Relaxed structures: amorphous SiO2/HfO2 with an oxide layer of 75% V and 25% Al

Each slab has the added oxide between SiO2 below and HfO2 above. Learned potentials melted, quenched and relaxed it. DFT then relaxed only its middle, for up to 12 steps.

A slab (Al2Hf24O114Si24V6), relaxed in r2SCAN:
170
Lattice="10.5 0 0 0 10.5 0 0 0 30" pbc="T T F"
O 3.003 5.303 5.393
O 2.218 7.992 5.426
O 0.328 6.162 5.626
O 0.389 10.054 5.663
O 3.948 2.685 5.947
Si 1.937 6.441 5.931
O 3.007 0.001 5.956
O 8.006 0.011 6.084
Si 4.059 4.326 6.239
O 5.602 4.932 6.173
O 9.13 8.247 6.152
Si 1.809 9.397 6.188
O 8.254 5.712 6.391
Si 9.46 9.825 6.447
Si 9.542 6.713 6.504
Si 3.913 1.186 6.665
O 5.473 0.71 6.821
Si 6.841 5.403 7.17
Si 6.946 0.243 7.327
O 2.064 6.485 7.556
O 3.537 4.511 7.72
O 1.465 8.93 7.751
O 9.767 10.467 7.937
O 6.519 6.773 7.994
O 10.076 6.903 8.031
O 3.166 1.264 8.111
O 7.048 4.171 8.226
O 6.835 9.361 8.197
O 7.665 1.368 8.279
Si 1.074 7.456 8.392
Si 9.141 1.09 8.953
Si 6.793 7.977 9.053
O 10.055 2.446 9.189
O 1.544 4.247 9.312
Si 3.185 4.286 9.291
O 9.221 4.78 9.583
Si 3.361 1.364 9.714
Si 7.664 4.348 9.716
O 3.807 2.9 9.902
Si 0.058 3.858 9.887
O 1.299 7.104 9.932
O 8.17 8.082 9.936
O 5.405 8.209 9.913
O 4.476 0.272 10.175
O 8.864 0.236 10.315
O 4.013 5.318 10.296
O 6.74 5.514 10.414
O 2.014 1.168 10.638
O 7.453 3.023 10.669
Si 4.452 9.242 10.742
O 2.882 8.833 10.777
Si 8.967 9.21 10.825
O 0.049 8.944 11.08
Si 1.472 8.117 11.173
Si 5.345 5.354 11.256
O 0.235 3.915 11.464
Si 1.488 1.258 12.173
O 5.618 4.037 12.203
Si 6.995 3.16 12.25
O 5.271 6.601 12.261
O 8.162 9.139 12.267
O 5.019 9.219 12.264
O 10.445 1.528 12.491
O 1.545 7.455 12.633
Al 9.926 3.195 12.791
O 1.786 10.259 12.854
O 2.396 2.392 12.992
O 8.289 3.723 13.029
O 6.695 1.803 13.15
Si 5.169 7.903 13.202
O 8.728 6.792 13.305
V 8.255 8.216 13.745
Al 2.46 6.886 14.008
O 9.826 9.164 14.149
O 0.374 3.688 14.243
O 2.609 5.13 14.17
O 3.944 7.714 14.18
O 6.484 8.147 14.158
V 0.944 9.532 14.211
V 2.027 3.509 14.308
V 7.462 1.538 14.751
O 9.093 1.904 15.112
O 1.601 8.123 15.129
O 7.306 10.399 15.159
O 0.998 0.284 15.29
O 2.344 2.668 15.771
O 8.325 7.742 15.96
O 6.889 2.402 16.084
Hf 6.412 9.129 16.512
O 5.495 7.419 16.593
O 0.219 6.381 16.681
O 3.017 6.387 16.741
O 8.472 4.849 16.766
V 8.989 6.488 16.905
Hf 1.273 1.357 17.008
Hf 8.784 2.822 16.967
Hf 1.802 7.963 17.186
O 4.996 10.21 17.249
O 0.273 3.329 17.26
Si 4.36 6.849 17.537
O 2.033 9.944 17.487
O 9.84 0.997 17.672
Hf 0.898 4.99 18.253
O 7.301 9.092 18.326
O 5.171 2.89 18.399
O 3.591 8.064 18.426
O 2.691 1.646 18.479
O 5.103 5.845 18.552
O 8.968 6.847 18.563
O 2.648 4.264 18.753
O 8.137 2.514 18.916
O 1.32 6.941 18.856
Hf 3.769 10.282 18.886
V 3.706 2.965 19.183
O 10.271 9.338 19.524
Hf 9.161 0.495 19.562
O 10.292 4.594 19.8
Si 6.742 8.877 19.862
O 5.311 9.499 20.017
Hf 6.102 2.592 20.344
Hf 9.34 7.874 20.326
O 2.494 9.622 20.269
O 4.307 1.522 20.376
Hf 5.579 5.721 20.401
O 7.057 7.29 20.423
Hf 2.304 7.768 20.498
O 10.291 1.69 20.598
Hf 9.078 3.357 20.644
O 4.526 3.98 20.57
O 8.016 9.545 20.647
O 7.186 4.344 20.655
O 3.965 6.729 21.018
O 7.623 1.555 21.062
O 0.452 7.032 21.116
O 9.224 8.066 22.649
O 2.217 2.818 22.668
O 5.714 2.818 22.665
O 9.215 2.82 22.665
O 2.217 8.066 22.652
O 5.721 8.069 22.651
O 5.719 5.539 22.844
O 9.219 5.538 22.849
O 2.218 0.291 22.856
O 5.717 0.292 22.86
O 9.22 0.292 22.853
O 2.22 5.536 22.851
Hf 0.469 1.407 23.147
Hf 7.469 1.408 23.149
Hf 0.47 6.653 23.132
Hf 3.969 6.655 23.13
Hf 7.469 6.656 23.13
Hf 3.968 1.408 23.152
Hf 2.219 4.071 24.25
Hf 5.718 4.074 24.245
Hf 9.217 4.072 24.247
Hf 2.218 9.314 24.24
Hf 5.719 9.316 24.241
Hf 9.22 9.315 24.237
O 0.464 2.773 24.622
O 3.97 2.776 24.625
O 7.466 2.778 24.621
O 0.468 8.017 24.608
O 3.972 8.023 24.603
O 7.471 8.024 24.603
O 0.469 5.216 24.665
O 3.97 5.22 24.666
O 7.466 5.222 24.664
O 0.469 10.46 24.669
O 3.965 10.463 24.674
O 7.472 10.464 24.67

A slab (Al2Hf24O114Si24V6), relaxed in r2SCAN:
170
Lattice="10.5 0 0 0 10.5 0 0 0 29" pbc="T T F"
O 5.545 3.432 5.028
O 0.218 3.483 5.024
O 7.656 1.917 5.097
O 2.867 2.865 5.062
O 0.972 0.906 5.16
O 0.403 8.743 5.217
O 8.999 10.304 5.217
O 10.279 6.094 5.334
O 8.203 4.44 5.433
Si 1.363 2.436 5.551
Si 7.058 3.302 5.645
O 2.228 7.192 5.747
Si 0.024 10.211 5.738
Si 9.795 4.607 5.784
Si 4.264 2.882 5.908
Si 7.805 0.562 5.962
Si 0.621 7.326 5.957
O 6.435 10.212 5.958
O 4.045 9.175 6.207
O 4.459 1.349 6.437
Si 5.028 10.358 6.74
Si 3.308 7.849 6.756
O 4.31 6.599 7.045
O 1.403 2.57 7.172
O 6.815 3.069 7.216
O 4.238 3.925 7.165
O 10.083 4.404 7.396
O 0.079 10.281 7.376
O 8.265 0.832 7.507
O 0.199 7.421 7.542
O 2.075 5.135 7.577
Si 3.682 5.298 7.799
Si 1.043 3.939 7.972
O 2.537 8.238 8.144
O 5.268 10.115 8.319
Si 9.358 0.05 8.428
Si 7.309 3.859 8.689
O 6.833 5.453 8.657
Si 1.067 7.572 8.848
O 8.193 9.388 8.809
Si 6.571 9.552 9.189
O 8.771 4.131 9.389
O 3.939 5.396 9.405
O 0.805 3.693 9.545
O 6.161 8.003 9.474
O 0.564 6.166 9.629
O 9.886 0.829 9.711
O 6.621 2.824 9.777
O 0.279 8.645 9.792
Si 6.915 6.61 9.857
Si 10.166 4.784 10.022
O 6.554 0.146 10.395
O 8.407 7.109 10.367
Si 6.858 1.666 10.882
Si 4.461 5.355 10.944
Si 9.611 8.171 10.871
O 6.014 5.873 11.004
Si 9.586 0.633 11.317
O 4.298 3.823 11.504
O 9.066 9.576 11.48
O 8.316 1.639 11.573
O 9.783 4.87 11.571
O 3.561 6.268 11.935
O 10.396 7.402 12.041
O 0.314 0.983 12.243
O 5.811 1.786 12.159
O 4.492 9.865 12.463
Si 9.975 5.991 12.739
V 4.33 2.819 12.962
V 5.629 0.155 13.208
O 2.746 2.258 13.213
Si 3.866 6.968 13.379
O 5.388 7.393 13.408
O 8.598 6.376 13.526
Al 1.279 1.258 13.649
O 0.675 5.432 13.617
O 2.749 8.124 13.61
O 6.853 9.6 13.73
O 4.838 3.844 14.108
Hf 7.182 7.524 14.268
O 4.862 1.195 14.422
O 1.659 10.319 14.539
O 3.432 5.982 14.679
O 0.319 2.184 14.829
Al 1.632 6.086 14.842
Si 2.048 8.839 14.91
O 0.779 7.728 15.162
O 6.453 6.228 15.475
O 8.986 3.751 15.917
O 8.269 8.364 15.911
V 9.917 2.394 16.246
Hf 5.056 5.085 16.196
O 9.088 0.762 16.3
O 6.326 3.418 16.344
O 2.861 8.557 16.274
O 6.505 0.225 16.364
Hf 4.995 1.841 16.409
O 1.111 5.453 16.374
O 3.67 3.461 16.502
Hf 10.068 7.36 16.814
V 7.961 10.001 16.776
O 3.36 0.849 17.241
O 0.792 2.752 17.368
Hf 2.171 4.319 17.545
Hf 7.818 4.183 17.648
O 10.028 9.122 17.607
O 3.66 5.918 17.673
O 6.156 5.407 17.918
O 9.157 5.83 17.901
O 8.964 2.576 18.123
Hf 3.039 7.897 18.178
O 5.299 2.084 18.371
O 1.002 7.147 18.404
O 4.545 9.213 18.365
O 7.655 9.683 18.409
V 3.009 0.48 18.86
O 1.952 9.514 19.067
O 1.309 4.406 19.333
O 1.884 1.596 19.38
Hf 10.473 2.536 19.468
Hf 10.461 9.358 19.542
O 7.022 3.649 19.57
Hf 5.214 5.916 19.647
Hf 10.388 5.864 19.659
Hf 5.994 9.446 19.683
V 5.915 2.427 19.909
O 6.421 7.56 19.863
O 9.778 0.648 20.018
O 3.741 7.265 20.026
O 4.178 0.537 20.141
O 4.453 4.066 20.148
O 6.741 0.947 20.16
O 9.428 4.167 20.162
O 9.54 7.68 20.16
O 0.123 2.382 21.771
O 5.372 2.381 21.769
O 0.125 5.883 21.772
O 5.375 5.883 21.771
O 0.124 9.382 21.77
O 5.374 9.382 21.771
O 2.845 2.38 21.965
O 8.096 2.38 21.964
O 2.845 5.878 21.966
O 8.096 5.879 21.966
O 2.846 9.377 21.966
O 8.095 9.379 21.966
Hf 3.959 0.629 22.253
Hf 9.209 0.629 22.253
Hf 3.959 4.129 22.254
Hf 9.211 4.128 22.254
Hf 3.96 7.629 22.255
Hf 9.21 7.63 22.254
Hf 1.373 2.378 23.354
Hf 6.623 2.378 23.354
Hf 1.374 5.877 23.357
Hf 6.624 5.877 23.356
Hf 1.374 9.376 23.356
Hf 6.624 9.377 23.354
O 0.078 0.631 23.727
O 5.327 0.633 23.727
O 0.077 4.131 23.728
O 5.328 4.131 23.726
O 0.077 7.633 23.73
O 5.327 7.632 23.73
O 2.519 0.627 23.776
O 7.769 0.627 23.777
O 2.52 4.128 23.78
O 7.77 4.127 23.779
O 2.518 7.625 23.779
O 7.768 7.627 23.778

A slab (Al2Hf24O114Si24V6), relaxed in r2SCAN:
170
Lattice="10.5 0 0 0 10.5 0 0 0 30" pbc="T T F"
O 1.528 5.65 5.426
O 10.086 7.745 5.525
O 2.357 2.89 5.627
O 7.409 8.107 5.614
O 4.692 8.739 5.567
O 2.846 0.21 5.675
O 0.362 1.265 5.701
O 2.122 8.178 6.046
O 3.949 4.829 6.051
Si 0.961 7.053 6.107
O 8.904 10.155 6.095
Si 1.901 1.433 6.189
Si 2.369 4.428 6.181
Si 8.849 8.543 6.247
O 8.444 2.309 6.327
O 6.804 4.389 6.34
Si 3.306 9.261 6.273
Si 5.981 8.136 6.377
Si 9.491 1.085 6.547
Si 5.364 5.053 6.821
O 5.612 6.641 6.86
Si 8.04 3.655 7.15
O 9.398 4.539 7.402
O 1.598 4.3 7.636
O 0.579 6.617 7.625
O 6.166 9.104 7.685
O 1.927 1.31 7.822
O 8.875 8.168 7.821
O 3.611 9.394 7.873
O 9.86 1.13 8.134
Si 0.256 5.11 8.14
O 5.057 4.369 8.252
O 7.438 3.297 8.627
Si 4.966 9.235 8.764
Si 0.757 1.27 8.938
Si 9.818 8.962 9.055
O 0.656 9.952 9.123
Si 6.233 4.126 9.355
O 0.029 5.142 9.737
O 4.788 7.913 9.726
O 8.681 9.921 9.725
O 6.848 5.582 9.76
O 5.267 10.447 9.813
O 10.117 7.706 10.057
O 0.748 2.207 10.212
O 5.592 3.35 10.615
Si 10.119 6.286 10.829
Si 7.201 6.507 11.044
O 7.49 8.093 10.973
O 3.067 2.579 11.121
Si 8.267 9.502 11.206
Si 4.645 7.674 11.335
Si 5.578 10.437 11.421
O 8.663 5.943 11.523
Si 1.625 2.012 11.597
Si 4.564 2.722 11.692
O 3.15 7.224 11.703
O 7.155 0.014 11.775
O 1.48 0.4 11.836
O 5.752 6.552 11.847
O 0.705 6.327 12.014
O 4.984 1.235 12.136
O 4.93 9.101 12.071
O 9.557 9.511 12.172
Si 1.875 7.195 12.712
Si 0.483 10.01 12.793
O 1.133 2.766 12.913
O 4.567 3.595 13.046
O 1.327 8.668 13.115
O 0.103 0.44 14.056
O 2.345 6.498 14.071
Al 0.217 2.161 14.25
Si 5.145 3.643 14.542
O 6.749 3.922 14.52
O 9.502 3.375 14.552
Al 3.56 6.256 15.206
O 4.453 4.838 15.335
O 4.786 7.603 15.285
O 7.007 9.414 15.341
O 4.925 2.26 15.407
O 8.146 1.435 15.801
Hf 8.098 3.44 15.77
O 7.474 6.702 15.913
V 6.229 8.002 16.009
O 0.619 2.091 16.086
O 10.348 7.139 16.213
V 7.677 0.049 16.569
O 2.695 6.406 16.765
V 8.882 6.505 16.917
O 2.788 3.207 17.012
O 9.087 4.796 17.134
Hf 4.522 2.033 17.301
V 1.313 7.173 17.266
O 2.803 0.804 17.378
V 1.554 2.178 17.438
O 8.973 9.887 17.428
O 6.316 0.55 17.533
O 6.344 3.633 17.45
O 6.026 8.43 17.596
O 1.697 8.756 17.609
O 8.542 7.178 18.375
O 0.763 6.378 18.703
O 8.474 2.494 18.818
O 0.781 3.199 18.785
O 5.08 5.714 18.911
O 0.852 0.725 18.975
O 4.442 3.213 18.983
V 5.975 4.243 18.993
O 4.436 0.677 19.133
Hf 2.624 10.015 19.127
Hf 9.512 4.084 19.289
O 7.645 5.009 19.414
Hf 5.951 9.778 19.397
Hf 9.813 9.767 19.469
O 4.053 8.632 19.622
O 7.876 10.383 19.63
O 1.202 8.875 20.092
O 6.394 8.08 20.384
O 6.285 2.998 20.489
Hf 4.556 6.87 20.547
Hf 7.938 1.701 20.597
Hf 7.871 6.725 20.583
O 9.406 8.14 20.585
Hf 0.996 2.003 20.687
Hf 4.362 2.033 20.709
Hf 0.804 7.031 20.667
O 2.645 3.031 20.936
O 2.656 0.492 21.009
O 9.677 3.006 20.969
O 9.739 5.641 20.954
O 2.67 6.217 20.995
O 6.022 0.501 21.125
O 9.799 0.48 21.089
O 6.121 5.739 21.239
O 0.914 1.66 22.761
O 4.415 1.659 22.763
O 7.917 1.661 22.762
O 0.917 6.908 22.76
O 4.416 6.909 22.758
O 7.915 6.911 22.76
O 0.919 4.383 22.956
O 4.418 4.382 22.957
O 7.917 4.384 22.956
O 0.922 9.633 22.958
O 4.418 9.632 22.958
O 7.918 9.634 22.957
Hf 2.67 0.247 23.248
Hf 6.168 0.248 23.247
Hf 9.669 0.247 23.245
Hf 2.668 5.497 23.244
Hf 6.168 5.497 23.244
Hf 9.668 5.497 23.243
Hf 0.918 2.911 24.345
Hf 4.418 2.912 24.347
Hf 7.918 2.912 24.345
Hf 0.919 8.161 24.344
Hf 4.417 8.159 24.345
Hf 7.917 8.161 24.344
O 2.666 1.619 24.717
O 6.168 1.619 24.717
O 9.668 1.615 24.717
O 2.67 6.868 24.714
O 6.166 6.868 24.715
O 9.667 6.865 24.715
O 2.668 4.06 24.774
O 6.168 4.059 24.771
O 9.668 4.057 24.768
O 2.668 9.309 24.776
O 6.168 9.309 24.773
O 9.668 9.305 24.768

A slab (Al2Hf24O114Si24V6), relaxed in r2SCAN:
170
Lattice="10.5 0 0 0 10.5 0 0 0 30" pbc="T T F"
O 2.196 9.582 5.422
O 3.457 1.497 5.561
O 4.907 9.695 5.581
O 2.229 6.995 5.707
O 3.56 4.339 5.804
O 10.252 8.343 5.938
Si 3.481 10.419 5.992
Si 1.383 8.343 6.141
O 7.583 8.795 6.192
Si 3.714 2.834 6.491
Si 2.72 5.62 6.471
O 10.402 2.577 6.702
Si 6.082 9.27 6.657
O 9.355 0.16 6.777
O 1.267 4.969 6.792
Si 9.071 9.065 6.848
O 5.261 2.635 7.012
O 6.335 0.138 7.473
Si 0.986 3.529 7.466
O 5.471 8.047 7.521
Si 9.438 1.567 7.558
O 2.467 2.821 7.588
O 3.37 10.364 7.633
O 7.912 2.169 7.711
O 3.667 6.087 7.717
O 1.453 8.596 7.747
Si 6.341 1.71 7.828
O 9.073 8.654 8.437
Si 4.519 7.212 8.53
Si 2.511 9.425 8.651
O 0.241 3.894 8.839
O 10.253 1.353 8.952
O 9.43 6.233 9.178
O 3.45 8.221 9.241
O 5.903 1.916 9.355
O 5.343 6.434 9.646
Si 9.005 7.694 9.695
O 1.754 10.284 9.765
Si 10.369 5.077 9.857
Si 0.749 0.985 10.202
O 7.505 7.755 10.271
O 1.29 5.639 10.42
O 1.642 2.29 10.569
Si 5.339 1.787 10.824
Si 6.326 6.818 10.858
O 10.063 8.054 10.87
O 4.59 0.352 11.074
O 9.507 4.543 11.141
O 4.212 2.925 11.159
O 6.964 5.408 11.335
O 0.071 0.5 11.604
Si 2.696 2.698 11.737
O 6.601 1.809 11.857
Si 1.894 5.674 11.929
O 3.265 6.495 12.028
O 5.553 7.592 12.041
Si 8.358 5.163 12.111
O 7.12 9.741 12.267
O 2.173 4.111 12.388
Si 10.086 7.567 12.427
Si 3.917 0.142 12.546
O 2.803 1.342 12.691
O 8.795 6.623 12.707
O 3.432 9.114 12.698
O 0.84 6.587 12.794
Si 4.128 7.616 12.822
Si 10.128 0.074 13.105
V 7.054 0.579 13.069
O 8.088 4.13 13.295
O 10.051 8.955 13.25
O 8.75 0.911 13.36
O 5.112 0.454 13.655
O 0.506 0.53 14.418
O 6.433 2.514 14.446
O 4.289 7.276 14.373
Si 7.133 3.973 14.574
O 6.146 5.174 14.902
O 7.245 10.171 15.109
O 3.81 2.389 15.193
V 5.139 1.563 15.28
Al 5.228 6.476 15.572
O 8.207 3.893 15.815
O 4.873 10.007 16.039
O 10.084 9.188 16.08
V 0.331 0.594 16.193
O 6.315 7.748 16.367
V 6.524 9.462 16.403
O 1.709 1.498 16.538
O 1.203 6.786 16.489
O 9.46 1.48 16.583
O 2.165 9.291 16.553
O 5.693 1.767 16.872
V 0.771 8.366 16.909
O 4.327 6.081 17.054
O 9.037 6.291 17.231
Al 3.726 9.519 17.25
V 8.32 4.777 17.279
O 2.046 3.799 17.734
Hf 2.358 5.634 17.794
O 6.939 10.071 18.03
O 0.412 0.175 18.198
O 6.871 5.036 18.193
O 3.753 0.343 18.384
O 9.286 3.901 18.363
Hf 2.2 1.86 18.502
O 4.146 8.368 18.497
O 0.339 8.224 18.63
Hf 9.238 1.578 18.689
Hf 5.574 1.517 18.887
O 7.361 2.37 18.87
O 4.031 2.787 18.889
Hf 5.446 6.718 18.897
O 7.394 7.585 19.036
O 0.706 5.727 19.187
O 0.436 2.352 19.29
Hf 9.378 6.849 19.252
O 3.504 5.843 19.443
O 8.965 0.069 19.983
Hf 7.289 9.29 20.142
O 2.128 0.381 20.246
Hf 7.391 4.036 20.203
Hf 3.764 9.502 20.243
Hf 0.503 9.66 20.174
O 5.637 0.076 20.294
Hf 0.222 4.097 20.264
Hf 4.027 4.16 20.36
O 5.77 5.36 20.375
O 8.945 5.4 20.495
O 5.683 2.851 20.737
O 2.146 3.392 20.728
O 5.479 8.09 20.659
O 9.237 8.223 20.723
O 2.092 8.366 20.7
O 9.047 2.856 20.764
O 0.36 4.125 22.376
O 3.86 4.123 22.378
O 7.362 4.125 22.377
O 0.36 9.373 22.358
O 3.857 9.372 22.358
O 7.359 9.372 22.36
O 0.362 1.601 22.567
O 3.865 1.599 22.567
O 7.364 1.601 22.568
O 0.361 6.846 22.559
O 3.862 6.847 22.561
O 7.361 6.846 22.56
Hf 2.111 7.964 22.843
Hf 5.612 7.963 22.843
Hf 9.112 7.962 22.843
Hf 2.114 2.715 22.863
Hf 5.613 2.715 22.864
Hf 9.112 2.717 22.863
Hf 0.362 0.127 23.946
Hf 3.863 0.125 23.946
Hf 7.363 0.127 23.947
Hf 0.361 5.383 23.956
Hf 3.861 5.384 23.957
Hf 7.361 5.383 23.957
O 2.109 4.091 24.332
O 5.611 4.091 24.331
O 9.11 4.091 24.332
O 2.113 9.338 24.311
O 5.61 9.338 24.31
O 9.114 9.336 24.311
O 2.113 1.276 24.383
O 5.614 1.276 24.385
O 9.113 1.275 24.385
O 2.11 6.532 24.376
O 5.611 6.533 24.378
O 9.111 6.532 24.378

A slab (Al2Hf24O114Si24V6), relaxed in r2SCAN:
170
Lattice="10.5 0 0 0 10.5 0 0 0 30" pbc="T T F"
O 2.8 1.732 5.301
O 3.78 4.45 5.395
O 2.109 9.531 5.534
O 5.702 6.305 5.65
O 2.849 6.98 5.726
Si 4.111 5.93 6.045
Si 3.501 2.99 6.084
O 8.087 7.658 6.12
Si 2.239 0.499 6.232
O 0.204 7.961 6.432
Si 1.842 8.138 6.375
O 8.111 5.045 6.522
Si 7.133 6.383 6.522
O 4.866 2.257 6.574
O 9.102 10.183 6.637
O 0.777 1.049 6.659
O 8.94 2.442 6.947
Si 9.228 8.556 6.889
Si 9.775 1.052 7.246
O 2.535 3.349 7.348
O 3.264 0.193 7.513
Si 8.142 3.76 7.547
O 4.159 5.885 7.669
O 6.579 3.515 7.825
O 2.259 8.384 7.944
Si 5.511 2.351 8.048
O 6.653 6.576 8.064
O 4.837 8.443 8.078
Si 3.508 9.333 8.407
Si 5.133 6.892 8.512
O 8.918 8.432 8.48
O 6.283 1.079 8.694
O 9.939 0.973 8.866
Si 2.794 3.078 8.918
O 4.367 2.756 9.117
O 8.663 4.085 9.058
O 1.892 1.833 9.366
O 2.373 4.36 9.778
Si 0.548 1.235 10.014
O 4.814 6.621 10.047
Si 8.441 8.743 10.008
O 3.403 9.508 9.995
Si 6.959 1.002 10.209
O 8.029 10.298 10.202
Si 7.882 3.953 10.469
O 7.1 7.969 10.537
O 6.381 4.571 10.621
O 7.698 2.361 10.651
O 1.056 10.386 10.768
O 10.465 2.238 11.137
O 9.573 8.307 11.123
Si 5.284 5.6 11.216
O 5.83 0.806 11.333
Si 2.487 9.848 11.285
Si 2.401 4.56 11.382
O 8.861 4.76 11.452
O 1.086 5.486 11.68
O 3.9 4.999 11.778
Si 6.534 7.963 12.085
O 3.406 0.346 12.165
O 2.168 3.174 12.196
O 2.211 8.6 12.329
O 5.326 8.987 12.345
Si 10.134 5.138 12.363
O 5.99 6.473 12.382
Si 4.981 0.071 12.48
Si 0.686 2.584 12.563
Si 9.349 7.997 12.717
O 7.798 8.325 13.05
O 9.695 6.474 13.136
O 10.382 3.817 13.279
O 0.784 1.3 13.462
O 10.349 8.855 13.69
O 5.264 0.513 13.991
O 5.286 3.071 14.037
V 1.573 8.606 13.978
O 3.487 5.174 14.483
O 7.99 1.223 14.746
O 1.985 7.199 14.753
V 3.969 3.61 14.947
O 2.087 9.895 14.937
Al 1.564 1.104 14.972
O 2.918 2.194 15.114
Hf 6.018 1.577 15.406
O 0.096 1.234 16.019
V 8.98 0.738 16.052
V 2.781 5.981 16.163
O 6.45 10.111 16.165
O 5.041 3.358 16.4
O 2.687 4.303 16.577
O 8.974 9.632 16.606
O 4.228 6.42 16.885
O 7.987 1.681 17.21
O 1.586 6.559 17.246
O 5.009 1.229 17.464
V 5.805 10.209 17.685
O 4.762 8.925 17.851
Hf 3.584 3.021 17.976
O 2.104 1.845 18.143
O 8.202 4.243 18.233
O 7.348 7.525 18.198
Al 8.684 8.925 18.234
Hf 5.206 7.069 18.649
V 8.265 2.671 18.663
O 9.829 7.634 18.916
O 7.122 9.969 18.913
O 2.555 4.596 19.124
O 9.968 10.101 19.188
Hf 1.357 6.422 19.285
O 3.257 7.191 19.405
O 9.772 2.415 19.484
O 10.17 5.222 19.523
O 6.291 5.499 19.455
Hf 8.336 6.248 19.49
O 2.651 10.077 19.473
Hf 1.108 0.829 19.594
O 7.079 2.431 19.843
O 4.503 3.007 19.847
O 5.274 7.966 20.44
Hf 6.231 4.04 20.806
O 1.248 7.832 20.795
Hf 3.227 8.807 20.767
O 1.394 2.52 20.855
Hf 2.973 3.84 20.928
Hf 10.258 3.834 20.935
O 8.161 7.768 20.871
Hf 9.99 8.941 20.904
Hf 6.612 9.382 20.962
O 8.224 4.765 21.22
O 1.326 5.09 21.4
O 4.806 10.243 21.406
O 0.971 10.375 21.418
O 4.615 4.997 21.482
O 8.339 10.303 21.46
O 2.989 3.845 23.037
O 6.489 3.844 23.039
O 9.989 3.846 23.041
O 2.99 9.094 23.038
O 6.489 9.095 23.038
O 9.988 9.096 23.037
O 2.99 1.121 23.233
O 6.49 1.122 23.235
O 9.989 1.123 23.235
O 2.99 6.372 23.235
O 6.491 6.371 23.235
O 9.991 6.374 23.231
Hf 1.238 0.01 23.52
Hf 4.74 0.009 23.522
Hf 8.238 0.01 23.522
Hf 1.239 5.26 23.523
Hf 4.739 5.26 23.523
Hf 8.24 5.259 23.522
Hf 2.99 2.595 24.621
Hf 6.489 2.597 24.623
Hf 9.99 2.595 24.623
Hf 2.99 7.845 24.622
Hf 6.491 7.844 24.622
Hf 9.99 7.844 24.621
O 1.239 1.449 25.045
O 4.739 1.449 25.047
O 8.24 1.451 25.047
O 1.242 3.89 24.995
O 4.735 3.89 24.996
O 8.236 3.891 24.997
O 1.238 6.699 25.047
O 4.74 6.699 25.047
O 8.242 6.699 25.047
O 1.238 9.14 24.993
O 4.739 9.139 24.995
O 8.238 9.14 24.995
